Relaxed structures: P4/mbm Hf3Si2(100) on Fm-3m TaN(100)

2 cells of Hf3Si2(100) on 5 of TaN(100), with [001] along [01-3]; the film is strained by −0.7% and −4.8% in the plane and +2.0% along its normal. The learned potential PET-MAD placed the film on the substrate, for up to three pairs of terminations. DFT then relaxed up to 6 Å on each side of the interface, with the rest of the substrate held and the rest of the film rigid, and the same atoms of each slab alone.

The interface (24 Hf, 30 N, 16 Si and 30 Ta atoms), relaxed in r2SCAN+rVV10:
100
Lattice="3.1032 6.2063 0 -6.2063 3.1032 0 0 0 40.32" pbc="T T F"
N -3.381 3.003 6.87
N -0.277 3.003 6.87
N -3.381 6.106 6.87
N -0.277 6.106 6.87
N 2.826 6.106 6.87
Ta -1.831 1.448 7.231
Ta -4.934 4.551 7.231
Ta -1.831 4.551 7.231
Ta 1.272 4.551 7.231
Ta -1.831 7.654 7.231
Ta -3.341 3.025 9.157
Ta -0.238 3.025 9.157
Ta -3.341 6.128 9.157
Ta -0.238 6.128 9.157
Ta 2.865 6.128 9.157
N -1.789 1.476 9.408
N -4.892 4.58 9.408
N -1.789 4.58 9.408
N 1.314 4.58 9.408
N -1.789 7.683 9.408
N -3.404 3.011 11.412
N -0.301 3.011 11.412
N -3.404 6.114 11.412
N -0.301 6.114 11.412
N 2.802 6.114 11.412
Ta -1.844 1.462 11.623
Ta -4.947 4.565 11.623
Ta -1.844 4.565 11.623
Ta 1.259 4.565 11.623
Ta -1.844 7.668 11.623
Ta -3.373 3.099 13.648
Ta -0.134 6.151 13.555
Ta 2.985 6.253 13.635
Ta -0.09 2.993 13.66
Ta -3.361 6.011 13.665
N -1.806 7.63 13.836
N -1.771 1.549 13.918
N -1.681 4.553 13.91
N 1.44 4.633 13.868
N -4.849 4.567 14.287
N -0.267 6.182 15.808
N -0.237 3.001 15.934
N -3.304 6.142 15.908
N 2.922 6.089 15.904
N -3.215 3.033 16.024
Ta -1.692 1.361 16.106
Ta -1.765 4.646 16.118
Ta 1.241 4.596 16.057
Ta -1.706 7.763 16.054
Ta -4.868 4.548 16.377
N 1.585 4.593 18.109
Ta -0.066 6.037 18.058
N -1.754 7.633 18.105
N -1.78 1.523 18.203
Ta -0.121 3.021 18.234
Ta -3.456 3.192 18.289
N -1.814 4.713 18.275
Ta 3.084 6.183 18.601
N -4.797 4.816 18.675
Ta -3.301 6.282 18.839
Hf -2.18 1.576 20.298
Hf -1.012 4.618 20.348
Si -4.601 2.608 20.96
Hf 0.635 2.056 21.205
Hf 2.052 5.224 21.349
Si -3.054 5.945 21.287
Hf -2.612 3.649 22.609
Hf -0.962 6.754 22.623
Si -1.409 1.19 22.897
Si 0.061 4.212 22.884
Hf -5.351 3.109 23.755
Hf -3.812 6.226 23.829
Si -3.015 1.943 24.678
Si -1.473 5.045 24.679
Hf -0.392 2.568 25.028
Hf 1.159 5.669 24.992
Hf -3.504 4.125 26.133
Hf -1.952 7.228 26.133
Si 0.079 0.395 26.488
Si 1.63 3.498 26.488
Hf -2.261 1.567 27.361
Hf -0.709 4.67 27.361
Si -4.6 2.744 28.234
Si -3.048 5.847 28.234
Hf 0.527 2.114 28.577
Hf 2.078 5.217 28.577
Hf -2.559 3.659 29.673
Hf -1.007 6.762 29.673
Si -1.488 1.183 30.06
Si 0.063 4.287 30.06
Hf -5.364 3.118 30.875
Hf -3.812 6.221 30.875
Si -3.033 1.954 31.781
Si -1.481 5.057 31.781
Hf -0.394 2.575 32.171
Hf 1.158 5.678 32.171
Hf -3.583 4.169 33.127
Hf -2.031 7.273 33.127
Si 0.141 0.367 33.552
Si 1.693 3.47 33.552

The strained slab of P4/mbm Hf3Si2(100) alone (24 Hf and 16 Si atoms), relaxed in r2SCAN+rVV10:
40
Lattice="3.1032 6.2063 0 -6.2063 3.1032 0 0 0 26.88" pbc="T T F"
Hf -2.315 1.651 6.836
Hf -0.768 4.746 6.836
Si -4.684 2.83 7.577
Si -3.132 5.934 7.577
Hf 0.501 2.178 7.926
Hf 2.051 5.282 7.926
Hf -2.628 3.742 9.016
Hf -1.074 6.845 9.014
Si -1.546 1.262 9.385
Si 0.006 4.364 9.385
Hf -5.424 3.2 10.291
Hf -3.872 6.304 10.291
Si -3.102 2.04 11.146
Si -1.551 5.143 11.146
Hf -0.466 2.662 11.49
Hf 1.085 5.765 11.489
Hf -3.574 4.215 12.615
Hf -2.022 7.318 12.615
Si 0.008 0.484 12.969
Si 1.56 3.588 12.969
Hf -2.331 1.657 13.843
Hf -0.779 4.76 13.843
Si -4.67 2.834 14.716
Si -3.118 5.937 14.716
Hf 0.456 2.204 15.058
Hf 2.008 5.307 15.058
Hf -2.629 3.749 16.155
Hf -1.078 6.852 16.155
Si -1.558 1.273 16.542
Si -0.007 4.377 16.542
Hf -5.434 3.208 17.357
Hf -3.883 6.311 17.357
Si -3.103 2.044 18.262
Si -1.551 5.147 18.262
Hf -0.464 2.664 18.652
Hf 1.088 5.768 18.652
Hf -3.653 4.259 19.609
Hf -2.101 7.362 19.609
Si 0.071 0.457 20.033
Si 1.623 3.56 20.033

The interface (24 Hf, 30 N, 16 Si and 30 Ta atoms), relaxed in r2SCAN+rVV10:
100
Lattice="3.1032 6.2063 0 -6.2063 3.1032 0 0 0 40.32" pbc="T T F"
N -3.381 3.003 6.988
N -0.277 3.003 6.988
N -3.381 6.106 6.988
N -0.277 6.106 6.988
N 2.826 6.106 6.988
Ta -1.831 1.448 7.349
Ta -4.934 4.551 7.349
Ta -1.831 4.551 7.349
Ta 1.272 4.551 7.349
Ta -1.831 7.654 7.349
Ta -3.341 3.025 9.274
Ta -0.238 3.025 9.274
Ta -3.341 6.128 9.274
Ta -0.238 6.128 9.274
Ta 2.865 6.128 9.274
N -1.789 1.476 9.525
N -4.892 4.58 9.525
N -1.789 4.58 9.525
N 1.314 4.58 9.525
N -1.789 7.683 9.525
N -3.404 3.011 11.529
N -0.301 3.011 11.529
N -3.404 6.114 11.529
N -0.301 6.114 11.529
N 2.802 6.114 11.529
Ta -1.844 1.462 11.74
Ta -4.947 4.565 11.74
Ta -1.844 4.565 11.74
Ta 1.259 4.565 11.74
Ta -1.844 7.668 11.74
Ta -0.077 0.168 13.715
Ta -3.142 3.291 13.732
Ta -0.05 3.252 13.725
Ta -0.027 6.329 13.713
Ta -3.179 6.324 13.754
N -1.609 7.9 13.895
N -1.622 1.704 14.049
N -4.742 4.785 14.068
N -1.589 4.797 14.085
N 1.5 4.776 14.074
N -3.166 3.168 16.003
N 3.028 6.177 15.969
N -3.332 6.318 16.025
N -0.051 6.347 15.969
Ta -1.665 7.725 16.011
N -0.131 3.253 16.1
Ta -4.845 4.687 16.248
Ta -1.528 1.576 16.254
Ta -1.693 4.832 16.276
Ta 1.374 4.8 16.281
N -1.647 7.986 18.064
Ta -3.32 3.346 18.235
Ta -0.253 6.275 18.205
Ta -0.05 0.229 18.343
N -1.835 1.664 18.34
Ta -2.988 6.31 18.323
Ta -0.04 3.01 18.387
N -1.569 4.582 18.415
N 1.518 4.713 18.423
N -4.643 4.891 18.454
Hf -2.319 1.434 20.458
Hf -1.321 4.533 20.519
Hf 1.675 4.797 20.655
Si -1.993 7.119 20.72
Si -3.814 3.63 20.852
Hf 0.247 2.015 21.57
Si -0.511 6.169 22.47
Si -2.133 3.069 22.58
Hf -3.202 5.601 22.796
Hf -4.762 2.393 22.928
Hf -1.598 0.861 23.919
Hf -0.038 3.991 23.909
Si -5.205 4.624 24.282
Si -3.659 7.705 24.361
Hf -1.327 6.531 25.145
Hf -2.869 3.458 25.178
Si -0.535 2.276 26.048
Si 1.016 5.379 26.048
Hf -5.669 2.905 26.401
Hf -4.118 6.008 26.401
Hf -2.567 1.353 27.51
Hf -1.015 4.456 27.51
Si -3.639 3.829 27.865
Si -2.088 6.932 27.865
Hf 0.229 1.892 28.72
Hf 1.781 4.995 28.72
Si -2.109 3.063 29.594
Si -0.557 6.166 29.594
Hf -4.719 2.427 29.964
Hf -3.167 5.531 29.964
Hf -1.608 0.873 31.017
Hf -0.057 3.976 31.017
Si -5.208 4.612 31.396
Si -3.657 7.715 31.396
Hf -2.877 3.442 32.32
Hf -1.325 6.545 32.32
Si -0.522 2.269 33.127
Si 1.029 5.372 33.127
Hf -5.682 2.91 33.413
Hf -4.131 6.013 33.413

The strained slab of P4/mbm Hf3Si2(100) alone (24 Hf and 16 Si atoms), relaxed in r2SCAN+rVV10:
40
Lattice="3.1032 6.2063 0 -6.2063 3.1032 0 0 0 25.92" pbc="T T F"
Hf -1.168 4.372 6.469
Hf 0.379 7.477 6.468
Si -3.789 3.745 6.728
Si -2.239 6.844 6.728
Hf 0.052 1.82 7.604
Hf 1.606 4.928 7.604
Si -2.276 2.987 8.484
Si -0.725 6.089 8.484
Hf -3.35 5.463 8.823
Hf -1.797 8.565 8.821
Hf -0.246 3.911 9.923
Hf 1.305 7.014 9.923
Si -5.372 4.534 10.304
Si -3.82 7.638 10.304
Hf -3.055 3.376 11.191
Hf -1.504 6.48 11.191
Si -0.732 2.214 12.054
Si 0.82 5.317 12.054
Hf -4.314 5.945 12.408
Hf -2.763 9.049 12.408
Hf -1.212 4.394 13.517
Hf 0.34 7.497 13.517
Si -3.836 3.766 13.871
Si -2.284 6.869 13.871
Hf 0.032 1.829 14.726
Hf 1.584 4.932 14.726
Si -2.305 3.001 15.601
Si -0.754 6.104 15.601
Hf -3.364 5.468 15.971
Hf -1.812 8.571 15.971
Hf -0.253 3.914 17.023
Hf 1.298 7.017 17.023
Si -5.405 4.549 17.403
Si -3.853 7.653 17.403
Hf -3.074 3.379 18.326
Hf -1.522 6.483 18.326
Si -0.719 2.207 19.133
Si 0.832 5.31 19.133
Hf -4.328 5.95 19.419
Hf -2.776 9.053 19.419

The interface (24 Hf, 30 N, 16 Si and 30 Ta atoms), relaxed in r2SCAN+rVV10:
100
Lattice="3.1032 6.2063 0 -6.2063 3.1032 0 0 0 40.32" pbc="T T F"
N -3.381 3.003 6.851
N -0.277 3.003 6.851
N -3.381 6.106 6.851
N -0.277 6.106 6.851
N 2.826 6.106 6.851
Ta -1.831 1.448 7.212
Ta -4.934 4.551 7.212
Ta -1.831 4.551 7.212
Ta 1.272 4.551 7.212
Ta -1.831 7.654 7.212
Ta -3.341 3.025 9.137
Ta -0.238 3.025 9.137
Ta -3.341 6.128 9.137
Ta -0.238 6.128 9.137
Ta 2.865 6.128 9.137
N -1.789 1.476 9.388
N -4.892 4.58 9.388
N -1.789 4.58 9.388
N 1.314 4.58 9.388
N -1.789 7.683 9.388
N -3.404 3.011 11.392
N -0.301 3.011 11.392
N -3.404 6.114 11.392
N -0.301 6.114 11.392
N 2.802 6.114 11.392
Ta -1.844 1.462 11.603
Ta -4.947 4.565 11.603
Ta -1.844 4.565 11.603
Ta 1.259 4.565 11.603
Ta -1.844 7.668 11.603
Ta 0.015 0.081 13.601
Ta 0.042 3.142 13.595
Ta -3.088 3.18 13.597
Ta 0.059 6.234 13.573
Ta -3.097 6.268 13.589
N -1.528 7.798 13.807
N -1.567 1.613 13.93
N -1.525 4.704 13.9
N -4.655 4.706 13.994
N 1.558 4.711 13.979
N 0.009 0.046 15.836
N -3.157 3.054 15.838
N -3.172 6.315 15.806
N -0.058 3.126 15.964
Ta -1.804 4.657 16.021
N -0.116 6.174 15.954
Ta -1.62 7.785 15.959
Ta -1.576 1.504 16.165
Ta -4.607 4.684 16.203
Ta 1.476 4.72 16.197
N -1.573 7.804 18.03
N -1.516 4.716 18.098
Ta -3.213 6.154 18.101
Ta 2.972 6.161 18.116
Ta -0.157 3.118 18.152
Ta 0.083 6.352 18.207
N -1.707 1.736 18.358
N -4.894 4.661 18.441
N 1.451 4.623 18.498
Ta -3.179 3.374 18.697
Si -1.536 8.091 20.364
Si -2.916 5.331 20.524
Hf 1.951 4.611 20.626
Hf -5.468 4.416 20.663
Hf -2.501 2.993 21.708
Hf -0.815 6.059 21.896
Si 0.148 3.512 22.209
Si 1.798 6.727 22.222
Hf -3.704 5.524 23.082
Hf -2.147 8.605 23.062
Si -1.356 4.336 23.934
Si 0.215 7.477 23.933
Hf -0.277 1.872 24.328
Hf 1.255 4.989 24.292
Hf -3.379 3.43 25.4
Hf -1.823 6.528 25.387
Si -4.45 5.899 25.759
Si -2.898 9.002 25.759
Hf -0.583 3.968 26.632
Hf 0.969 7.071 26.632
Si -2.922 5.145 27.505
Si -1.37 8.248 27.505
Hf 0.661 1.412 27.858
Hf 2.213 4.515 27.858
Hf -2.443 2.964 28.954
Hf -0.892 6.067 28.954
Si 0.178 3.593 29.303
Si 1.73 6.697 29.303
Hf -3.686 5.521 30.177
Hf -2.135 8.625 30.177
Si -1.357 4.36 31.051
Si 0.195 7.463 31.051
Hf -0.283 1.883 31.397
Hf 1.269 4.987 31.397
Hf -3.37 3.425 32.508
Hf -1.818 6.528 32.508
Si -4.424 5.893 32.882
Si -2.873 8.996 32.882
Hf -0.553 3.955 33.622
Hf 0.998 7.058 33.622

The strained slab of P4/mbm Hf3Si2(100) alone (24 Hf and 16 Si atoms), relaxed in r2SCAN+rVV10:
40
Lattice="3.1032 6.2063 0 -6.2063 3.1032 0 0 0 26.88" pbc="T T F"
Si -3.228 5.1 6.784
Si -1.676 8.203 6.784
Hf 0.515 1.289 7.254
Hf 2.067 4.392 7.254
Hf -2.717 2.905 8.193
Hf -1.165 6.008 8.193
Si -0.058 3.515 8.589
Si 1.494 6.618 8.589
Hf -3.948 5.46 9.507
Hf -2.396 8.564 9.507
Si -1.604 4.289 10.328
Si -0.052 7.392 10.328
Hf -0.545 1.819 10.72
Hf 1.006 4.922 10.72
Hf -3.615 3.356 11.81
Hf -2.064 6.459 11.81
Si -4.705 5.836 12.169
Si -3.153 8.939 12.169
Hf -0.837 3.905 13.042
Hf 0.714 7.008 13.042
Si -3.176 5.082 13.915
Si -1.625 8.185 13.915
Hf 0.407 1.349 14.268
Hf 1.958 4.452 14.268
Hf -2.698 2.901 15.364
Hf -1.146 6.004 15.364
Si -0.076 3.53 15.713
Si 1.476 6.634 15.713
Hf -3.941 5.458 16.587
Hf -2.389 8.562 16.587
Si -1.611 4.297 17.461
Si -0.06 7.4 17.461
Hf -0.537 1.82 17.807
Hf 1.014 4.923 17.807
Hf -3.624 3.362 18.918
Hf -2.073 6.465 18.918
Si -4.679 5.83 19.292
Si -3.127 8.933 19.292
Hf -0.808 3.892 20.032
Hf 0.744 6.995 20.032
